Relaxed crystal structures

V3O5 (P2/c), relaxed in r2SCANh:
{"group": "P2/c", "cell": {"a": 9.831, "b": 5.067, "c": 6.934, "beta": 109.21}, "sites": [["V", "2a", 0, 0, 0], ["V", "2b", 0.5, 0.5, 0], ["V", "4g", 0.13, 0.4941, 0.4082], ["V", "4g", 0.3658, 0.0038, 0.0916], ["O", "2e", 0, 0.1852, 0.25], ["O", "2f", 0.5, 0.2937, 0.25], ["O", "4g", 0.0778, 0.3412, 0.6358], ["O", "4g", 0.2, 0.1496, 0.0353], ["O", "4g", 0.3145, 0.3398, 0.4782], ["O", "4g", 0.4177, 0.1506, 0.8629]]}
